Relaxed point defects in KNi2Si (Pmmn)

Each is one defect in a periodic cell, named by the atoms that it adds and removes. Nearby atoms may have rearranged, and its site needn't be the most stable one. Unless it was free, the lattice is the bulk crystal's, which may come from another functional.

One interstitial C atom (CK12Ni24Si12), relaxed in r2SCAN with the lattice free:
49
Lattice="0 6.6548 6.2119 0 -6.7156 6.2765 11.624 0 0" pbc="T T T"
Si 0.966 -1.712 2.62
Si 4.832 -1.712 2.62
Si 8.711 -1.69 2.594
Ni 2.899 -0.52 2.595
Ni 6.765 -0.503 2.569
Ni 10.657 -0.503 2.569
Ni 0.993 -3.841 3.641
Ni 4.805 -3.841 3.641
Ni 0.969 0.416 3.608
Ni 4.829 0.416 3.608
Ni 8.711 0.374 3.641
Si 2.899 1.604 3.591
Si 6.753 1.6 3.596
Si 10.669 1.6 3.596
Ni 8.711 2.717 3.63
Ni 0.992 2.82 3.636
Ni 4.806 2.82 3.636
Ni 8.711 -3.691 3.745
K 6.761 5.045 5.545
K 10.661 5.045 5.545
K 2.899 -1.703 5.619
K 6.81 -1.615 5.641
K 10.612 -1.615 5.641
K 2.899 4.999 5.589
K 0.929 1.643 6.83
K 4.87 1.643 6.83
K 8.711 1.991 6.775
K 8.711 -5.135 6.901
K 0.976 -5.046 6.866
K 4.822 -5.046 6.866
C 8.711 -0.345 8.304
Si 8.711 -2.147 8.753
Ni 6.916 -0.554 8.757
Ni 10.507 -0.554 8.757
Ni 2.899 -0.544 8.814
Ni 2.899 3.739 8.8
Ni 6.709 -3.016 8.861
Ni 10.713 -3.016 8.861
Ni 2.899 -2.938 8.888
Si 0.953 -1.73 8.926
Si 4.846 -1.73 8.926
Ni 6.761 3.773 8.852
Ni 10.661 3.773 8.852
Si 2.899 1.57 9.746
Ni 0.903 0.401 9.779
Ni 4.895 0.401 9.779
Ni 8.711 0.65 9.826
Si 6.75 1.698 9.904
Si 10.672 1.698 9.904
